Relaxed structures: amorphous Ta60Zr32Ba8 oxide

A learned potential made each cell by melting and quenching, and DFT then relaxed it at 0 K.

A cell of the glass, with its volume free (Ba2O67Ta18Zr10), relaxed in r2SCAN+rVV10:
97
Lattice="10.8996 0 0 0 10.8996 0 0 0 10.8996" pbc="T T T"
Ba 1.14 9.977 0.212
O 1.439 2.076 0.274
O 3.466 7.74 0.271
O 3.551 3.356 0.387
O 6.409 7.595 0.354
O 4.931 5.591 0.575
O 5.836 1.84 0.772
Ta 7.948 8.855 0.837
O 1.842 5.335 0.89
Ta 7.026 5.982 1.346
Zr 10.859 6.096 1.329
O 6.512 10.051 1.366
O 9.599 9.589 1.484
Ta 1.926 3.469 1.607
O 6.64 4.017 1.658
O 8.802 5.275 1.711
O 9.741 1.309 1.756
Zr 8.969 3.195 1.807
Zr 3.356 6.555 1.817
O 0.057 3.88 1.932
O 1.378 7.506 2.26
O 7.954 7.585 2.445
Ta 5.937 2.331 2.708
O 5.627 6.406 2.769
O 2.325 2.086 2.86
O 0.997 10.654 2.989
Ta 9.9 10.822 2.981
O 2.822 4.667 3.072
O 7.727 2.33 3.329
O 10.291 6.241 3.438
O 3.614 7.946 3.385
O 5.19 0.885 3.516
O 5.009 3.541 3.796
Zr 1.696 8.723 3.832
O 10.363 8.984 4.014
Ta 9.172 7.523 4.128
O 8.387 10.838 4.077
Ta 5.452 7.677 4.243
O 10.47 1.343 4.344
Ta 1.583 1.216 4.485
O 5.603 9.49 4.51
O 2.731 10.442 4.6
Ta 3.321 3.743 4.771
O 1.46 3.206 4.924
O 7.298 7.465 4.882
Zr 4.564 0.048 5.32
Ta 8.577 1.614 5.257
O 3.419 1.83 5.26
O 8.987 3.345 5.426
O 1.588 7.731 5.545
O 4.738 7.037 5.782
O 9.511 7.069 5.896
O 6.732 1.449 6.011
O 3.227 5.098 6.038
Ba 0.008 4.934 6.138
O 1.043 0.918 6.367
O 6.752 5.487 6.471
O 5.019 3.55 6.676
O 3.517 9.329 6.807
O 9.352 0.909 6.885
O 7.44 9.348 6.941
Zr 7.723 7.313 7.038
Ta 5.031 5.537 7.118
Ta 2.228 7.782 7.344
O 4.591 0.633 7.387
Ta 5.925 2.174 7.629
Ta 0.255 1.486 7.982
O 0.709 6.807 8.019
O 3.562 6.79 8.111
O 8.893 5.798 8.23
O 6.081 7.129 8.211
Zr 8.445 10.369 8.231
O 9.985 3.084 8.26
O 9.303 8.426 8.417
O 1.646 2.937 8.518
Ta 3.556 10.249 8.508
O 7.102 3.371 8.566
O 2.009 0.615 8.786
O 6.844 0.792 8.836
O 2.05 9.017 8.794
O 4.89 5.037 9.021
O 10.379 0.21 9.092
O 4.662 2.499 9.169
Ta 8.777 4.127 9.324
Ta 10.149 6.992 9.342
O 4.948 9.346 9.435
Ta 2.799 2.171 9.813
Zr 4.912 7.053 9.899
O 7.772 9.832 10.113
O 3.777 0.417 10.329
O 10.199 5.174 10.291
O 7.245 5.172 10.404
Zr 5.923 0.046 10.591
Zr 5.591 3.833 10.555
O 0.457 7.491 10.702
O 8.647 2.931 10.799
O 8.88 7.349 10.893

A cell of the glass, with its volume free (Ba3O68Ta18Zr10), relaxed in r2SCAN+rVV10:
99
Lattice="10.9583 0 0 0 10.9583 0 0 0 10.9583" pbc="T T T"
O 5.035 8.389 0.058
Zr 8.432 6.637 0.159
O 10.372 7.082 0.191
O 2.296 7.893 0.569
O 8.366 4.762 1.095
Ta 1.851 9.759 1.086
O 7.853 1.819 1.157
O 0.193 3.134 1.176
O 1.456 5.312 1.237
Ta 4.129 7.393 1.258
O 6.506 10.466 1.284
O 4.266 1.215 1.406
O 5.813 3.317 1.478
Ta 9.281 3.252 1.528
O 5.028 5.615 1.607
Ba 8.999 9.841 1.868
Ta 6.111 1.232 2.035
O 1.988 0.419 2.142
O 7.976 7.473 2.273
O 3.336 8.911 2.313
O 0.537 9.194 2.411
O 3.009 3.09 2.814
Zr 1.271 4.242 2.871
O 5.359 7.802 2.861
O 10.074 4.732 3.044
Zr 4.792 4.194 3.123
O 3.091 5.659 3.205
O 8.937 2.64 3.342
O 4.913 10.799 3.339
O 7.379 0.58 3.406
Ta 3.375 1.11 3.355
O 5.226 2.213 3.671
O 6.955 5.207 3.787
Ta 7.2 7.22 3.931
O 0.697 2.492 4.037
Ta 4.359 9.092 4.145
O 10.022 10.941 4.107
Zr 0.74 9.792 4.341
O 2.731 10.308 4.271
Ta 8.738 4.455 4.375
Ta 8.57 1.035 4.769
O 8.14 8.68 4.907
O 1.332 5.098 5.001
O 8.721 6.353 5.024
O 3.027 7.848 5.022
Ta 3.032 5.948 5.09
O 5.753 7.891 5.145
O 2.957 1.74 5.169
O 4.526 4.772 5.153
O 10.921 8.274 5.272
O 7.767 2.867 5.362
Ta 1.035 1.82 5.734
O 9.945 4.281 5.834
O 4.778 10.012 5.86
O 7.596 0.105 6.067
O 1.037 10.935 6.101
O 9.921 1.756 6.17
Ta 9.459 7.813 6.385
Zr 6.556 9.366 6.555
Ba 5.102 2.571 6.701
Ta 8.779 3.135 7.147
O 2.692 5.595 7.057
O 1.424 2.962 7.158
O 7.46 4.506 7.197
Zr 0.64 4.883 7.174
O 10.446 6.525 7.26
O 7.651 7.661 7.27
O 9.841 9.268 7.746
Ba 3.02 9.795 7.795
O 4.928 7.436 7.95
O 7.792 1.874 8.166
O 10.148 3.719 8.275
Zr 6.913 6.042 8.386
O 6.059 9.908 8.393
O 3.878 1.148 8.536
Ta 3.668 6.301 8.611
O 5.016 4.856 8.659
O 10.784 0.993 8.842
O 2.153 7.417 8.941
O 1.173 4.775 9.312
O 8.638 5.964 9.269
Ta 10.06 10.365 9.29
Zr 0.372 2.917 9.902
O 6.807 3.613 9.991
O 8.446 0.03 10.052
Ta 7.554 1.928 10.071
O 5.891 1.03 10.345
Zr 6.435 9.725 10.348
Ta 3.665 1.362 10.355
O 1.84 1.778 10.416
O 6.406 6.167 10.413
O 9.374 2.666 10.519
O 4.004 3.265 10.492
O 3.722 6.01 10.584
Zr 1.157 6.427 10.633
O 7.994 8.558 10.552
O 0.271 9.897 10.718
O 3.093 10.422 10.67
Ta 5.315 4.562 10.873

A cell of the glass, with its volume free (Ba2O67Ta18Zr10), relaxed in r2SCAN+rVV10:
97
Lattice="10.8233 0 0 0 10.8233 0 0 0 10.8233" pbc="T T T"
Ta 7.603 1.687 0.088
O 0.405 6.7 0.122
Zr 4.104 5.675 0.209
O 10.742 3.552 0.341
Ta 3.55 1.715 0.525
O 4.992 7.892 0.745
O 9.471 1.081 1.01
O 7.797 3.4 1.025
O 9.841 9.161 0.965
O 3.832 10.746 1.078
Ta 0.353 1.885 1.236
O 6.044 5.71 1.152
O 2.793 6.956 1.252
O 8.795 5.552 1.422
Ta 3.434 8.884 1.461
O 2.284 2.678 1.641
Zr 9.894 7.223 1.6
O 7.174 0.967 1.968
O 3.511 4.818 2.105
O 7.65 8.223 2.127
Zr 8.478 10.203 2.188
O 4.618 2.091 2.348
Ta 6.107 7.196 2.411
O 0.836 0.635 2.627
O 10.179 3.221 2.836
Ta 8.476 4.249 2.834
O 5.104 8.959 2.93
O 0.471 6.086 3.063
O 2.417 8.646 3.06
Zr 2.467 6.516 3.198
Ta 3.399 3.339 3.271
O 7.017 5.691 3.406
O 4.578 6.552 3.54
O 9.806 8.091 3.454
Zr 6.251 1.515 3.714
O 7.377 3.158 3.803
O 9.492 0.273 3.867
O 7.185 10.227 3.905
O 1.896 2.438 4.114
O 2.379 4.787 4.324
O 9.338 5.254 4.271
Zr 0.478 4.045 4.424
Ta 0.605 0.873 4.496
O 4.884 3.53 4.499
O 4.871 0.412 4.706
Ta 5.425 9.466 4.787
Zr 5.59 5.427 4.963
Ta 10.071 6.985 4.953
O 6.37 7.598 4.965
O 1.043 7.612 5.288
O 2.232 0.222 5.362
O 7.474 1.312 5.549
O 10.709 2.302 5.503
Ta 8.587 10.467 5.504
O 8.825 8.5 5.616
O 3.784 8.829 5.559
O 0.043 10.137 5.636
Ta 1.951 9.222 5.846
O 0.234 5.28 5.985
O 4.025 6.059 6.129
O 6.755 9.673 6.29
O 9.019 6.529 6.721
Ta 7.29 7.669 6.74
O 6.541 5.781 6.786
O 8.673 3.674 6.964
O 9.071 0.334 7.19
Zr 7.829 1.94 7.512
Ta 9.923 4.916 7.544
O 5.54 7.871 7.691
O 1.996 9.178 7.69
O 5.891 1.478 7.861
O 4.446 4.138 7.929
Ta 4.663 6.164 7.884
Ba 0.627 0.969 8.292
O 7.912 8.626 8.341
O 0.367 3.723 8.425
O 0.541 6.273 8.472
Ta 5.069 2.778 9.02
O 3.357 6.834 9.115
O 10.584 9.188 9.215
Ba 5.185 9.895 9.237
O 9.174 5.124 9.34
Zr 1.39 7.944 9.315
O 3.571 1.539 9.366
O 8.7 1.474 9.367
O 6.955 3.302 9.448
O 5.758 5.741 9.539
Ta 0.571 4.92 10.034
Ta 8.842 8.982 9.953
O 2.338 4.77 10.331
Zr 7.508 5.154 10.516
O 5.745 1.345 10.608
O 8.422 7.297 10.591
O 2.437 9.033 10.646
O 1.501 1.151 10.775
O 4.468 3.49 10.793
O 7.672 10.274 10.784

A cell of the glass, with its volume free (Ba3O66Ta18Zr9), relaxed in r2SCAN+rVV10:
96
Lattice="11.0913 0 0 0 11.0913 0 0 0 11.0913" pbc="T T T"
O 2.471 4.635 0.01
Ta 7.069 5.048 0.307
Ba 0.5 10.981 0.256
Zr 4.128 3.71 0.746
O 11.075 3.92 0.675
Zr 1.567 6.948 0.723
O 10.575 6.948 1.012
O 9.252 9.689 0.974
O 6.218 3.46 1.11
Zr 5.061 10.902 1.17
O 6.841 6.572 1.371
O 8.385 4.025 1.527
O 4 1.837 1.558
Ta 10.004 5.145 1.654
O 1.594 8.798 1.756
O 4.754 8.911 1.785
O 9.293 1.695 1.976
O 6.488 0.927 2.053
O 3.075 6.878 2.348
O 1.214 1.32 2.458
Ta 7.526 2.411 2.491
O 0.896 5.772 2.605
Zr 5.271 6.887 2.601
O 4.463 4.906 2.707
O 3.562 10.866 2.772
O 2.365 3.5 3.008
Ba 10.245 8.593 3.047
Ta 3.089 8.99 2.982
Ta 3.081 1.674 3.24
O 9.369 6.098 3.237
Ta 10.688 1.81 3.268
O 10.415 3.76 3.294
Ta 2.586 5.275 3.535
O 10.257 11.037 3.738
O 7.018 3.587 3.829
O 6.249 6.361 4.194
O 4.217 8.08 4.176
O 8.06 1.322 4.291
O 4.479 2.384 4.336
O 1.813 9.469 4.362
Zr 10.44 5.291 4.704
O 2.496 0.87 4.916
Zr 5.689 4.539 4.958
O 1.351 5.214 5.149
O 3.762 5.336 5.138
O 10.637 1.886 5.195
Ta 9.254 0.457 5.39
O 10.551 7.361 5.369
O 8.65 9.676 5.619
O 4.903 10.927 5.835
Ta 1.733 10.435 6.024
O 9.15 4.818 6.056
Ta 4.202 1.487 6.178
Ba 5.745 8.344 6.25
O 10.987 10.258 6.387
O 5.629 2.92 6.568
O 2.958 3.026 6.555
Ta 9.764 8.403 6.641
O 6.369 5.472 6.656
Zr 2.578 4.843 6.917
O 8.27 7.354 6.983
O 2.477 9.059 6.972
O 8.946 0.957 7.239
O 2.62 0.616 7.298
Ta 8.078 5.326 7.506
O 7.852 3.376 7.736
O 2.832 6.662 8.066
O 10.975 8.065 8.091
O 4.749 1.405 8.17
O 1.133 4.276 8.178
O 4.375 4.67 8.302
Ta 5.777 3.172 8.537
O 9.455 5.777 8.664
Ta 8.794 2.005 8.796
O 5.499 7.478 8.773
Zr 1.834 8.399 8.861
Ta 3.114 0.96 9.225
O 2.022 10.417 9.309
O 10.244 2.973 9.447
O 6.837 4.814 9.433
Ta 4.298 6.335 9.396
O 8.613 8.575 9.498
O 7.054 2.025 9.594
O 9.202 0.404 9.908
O 1.831 2.145 9.978
Ta 0.874 3.966 10.004
Zr 10.042 7.141 10.009
O 4.536 2.848 10.065
O 0.669 5.939 10.081
O 3.061 7.52 10.421
O 0.586 8.443 10.489
O 3.958 0.116 10.65
Ta 8.25 10.015 10.607
O 6.465 10.163 11.002
O 5.015 5.515 11.071
O 8.881 5.7 11.089

A cell of the glass, with its volume free (Ba2O67Ta18Zr10), relaxed in r2SCAN+rVV10:
97
Lattice="10.7111 0 0 0 10.7111 0 0 0 10.7111" pbc="T T T"
O 9.012 1.041 0.342
O 1.268 1.466 0.546
O 3.905 1.109 0.596
Ta 4.486 9.491 0.608
O 3.849 5.861 0.72
O 2.66 8.66 0.909
Zr 10.174 2.456 1.1
O 5.622 3.98 1.112
O 8.878 6.855 1.058
O 2.864 3.37 1.22
O 6.164 0.129 1.423
O 5.448 8.257 1.399
Ta 5.528 2.143 1.628
Ta 10.674 6.746 1.718
O 0.807 4.832 1.823
Ta 2.841 5.064 2.138
O 0.127 8.578 2.273
Zr 2.382 1.389 2.379
O 3.685 10.128 2.515
O 9.212 3.457 2.642
O 1.939 6.81 2.579
Ba 7.227 5.479 2.719
O 6.943 2.25 2.801
O 0.737 2.418 2.823
O 9.244 0.617 2.872
O 4.188 2.241 3.031
Ta 2.292 8.755 2.96
O 9.836 5.915 3.249
O 1.384 10.53 3.293
O 4.322 5.272 3.473
Ta 0.216 4.33 3.719
O 2.226 4.165 3.822
Zr 10.183 9.811 3.919
Ta 8.57 2.022 4.01
Ba 5.791 9.895 4.148
O 6.176 7.273 4.306
O 3.55 7.993 4.254
O 0.991 8.486 4.651
Zr 3.951 3.36 4.903
O 7.764 3.75 4.904
O 8.644 8.864 4.919
O 7.399 0.984 5.045
O 10.122 3.013 4.971
Ta 4.702 6.562 5.088
O 0.511 5.4 5.225
O 9.826 0.701 5.35
O 4.663 1.487 5.325
O 2.15 2.11 5.269
O 5.414 4.754 5.709
O 2.969 5.843 6.096
Zr 1.216 7.053 6.098
Ta 0.5 2.021 6.25
O 7.582 6.286 6.31
O 1.409 0.203 6.529
Ta 7.336 4.403 6.602
Ta 8.351 7.993 6.623
O 10.005 7.254 6.666
Zr 3.424 0.955 6.756
O 5.038 7.407 6.841
O 6.879 9.665 6.804
O 4.217 9.805 6.771
Zr 8.21 0.535 6.88
O 3.676 3.142 6.966
O 7.052 2.413 7.062
O 0.889 3.571 7.242
O 8.986 4.263 7.482
O 1.492 8.629 7.645
O 9.434 9.566 7.609
O 10.166 1.276 7.807
Zr 2.823 4.711 7.843
Ta 5.318 8.892 7.97
O 1.3 6.135 8.16
Ta 0.484 10.239 8.153
O 4.772 1.093 8.322
O 7.147 7.877 8.389
O 6.308 4.32 8.545
O 2.116 1.028 8.744
Ta 6.058 2.329 8.719
O 7.513 0.824 8.798
Zr 10.468 4.73 8.771
O 3.994 5.927 8.918
O 9.315 6.449 9.113
O 3.886 8.624 9.408
O 1.77 3.808 9.501
O 4.328 3.291 9.596
Zr 1.922 7.859 9.59
O 5.858 9.822 9.795
O 0.756 9.516 9.852
Ta 2.636 2.237 10.115
Ta 8.048 7.324 10.06
Ta 5.107 5.081 10.198
O 9.875 3.773 10.38
O 8.361 9.153 10.546
Ta 7.465 0.107 10.621
O 6.496 2.013 10.568
O 6.581 6.211 10.552
O 0.773 6.65 10.702

A cell of the glass, with its volume free (Ba3O66Ta18Zr9), relaxed in r2SCAN+rVV10:
96
Lattice="10.9085 0 0 0 10.9085 0 0 0 10.9085" pbc="T T T"
O 8.394 6.726 0.072
O 5.788 10.883 0.112
O 0.069 3.897 0.191
O 5.896 5.015 0.222
O 5.823 8.138 0.165
O 9.909 8.84 0.281
O 2.156 9.853 0.334
O 9.391 1.506 0.364
O 6.954 2.479 0.486
Ta 1.295 5.478 0.58
O 1.486 1.599 0.805
Ta 4.821 6.557 0.774
O 2.973 6.373 1.031
Ta 9.371 7.518 1.498
O 7.759 10.477 1.548
O 10.578 6.115 1.691
Zr 5.978 9.434 1.691
Ta 2.155 0.198 1.844
Ta 6.145 3.659 1.754
O 4.169 10.622 2.138
O 4.937 2.41 2.356
O 1.561 4.598 2.367
O 4.984 5.192 2.384
O 7.675 7.974 2.352
O 0.214 0.148 2.515
O 4.981 7.657 2.47
Ba 10.302 2.822 2.632
O 7.571 3.701 2.933
O 1.897 9.413 3.034
O 10.009 8.344 3.274
O 2.622 1.228 3.51
Zr 4.81 0.938 3.721
O 2.692 6.876 3.692
O 6.23 9.751 4.031
Ta 10.888 9.971 4.041
Ta 1.812 5.122 4.147
Zr 5.071 6.245 4.101
Zr 8.092 8.646 4.253
O 6.705 1.553 4.363
Ta 2.701 8.585 4.497
O 6.999 6.799 4.582
O 1.356 3.348 4.749
O 5.912 4.319 4.742
O 9.162 10.343 4.661
O 9.32 3.473 4.82
O 3.554 5 5.008
O 0.474 5.971 5.03
O 3.831 10.228 4.986
O 0.933 0.254 5.126
Ta 7.432 3.09 5.092
O 4.126 2.214 5.223
O 4.38 7.855 5.249
O 1.052 8.596 5.4
Ta 2.196 1.722 5.504
O 9.23 7.323 5.928
Ta 5.45 9.474 5.97
O 7.202 8.744 6.248
Ta 4.629 3.903 6.289
Ta 7.586 6.504 6.451
O 8.43 2.033 6.554
O 8.118 4.734 6.624
O 5.506 5.992 6.582
O 0.527 2.013 6.699
O 6.159 3.003 6.792
Zr 10.073 3.462 6.763
O 5.937 0.09 6.926
Zr 0.247 6.995 6.897
O 2.58 0.608 7.049
O 2.84 3.202 6.951
O 2.363 6.84 7.315
O 9.931 10.695 7.307
Zr 7.968 0.345 7.534
O 10.774 5.203 7.512
O 4.757 8.6 7.6
Ta 0.737 0.341 7.859
Ta 4.124 6.769 7.884
O 4.27 4.703 8.127
O 7.387 6.891 8.299
O 1.551 9.512 8.269
O 10.208 7.985 8.533
O 9.914 2.762 8.769
Ta 3.017 3.276 8.931
O 1.571 1.963 9.045
O 7.455 1.46 9.051
Ba 7.134 3.975 9.127
Ba 4.097 10.625 9.197
O 7.954 10.02 9.44
O 4.398 2.303 9.5
Zr 8.475 8.082 9.499
O 0.097 0.138 9.693
O 4.19 6.825 9.701
Zr 0.769 8.979 10.049
O 2.397 4.454 10.23
Ta 10.851 2.162 10.304
O 0.964 6.984 10.408
Ta 7.533 0.653 10.869
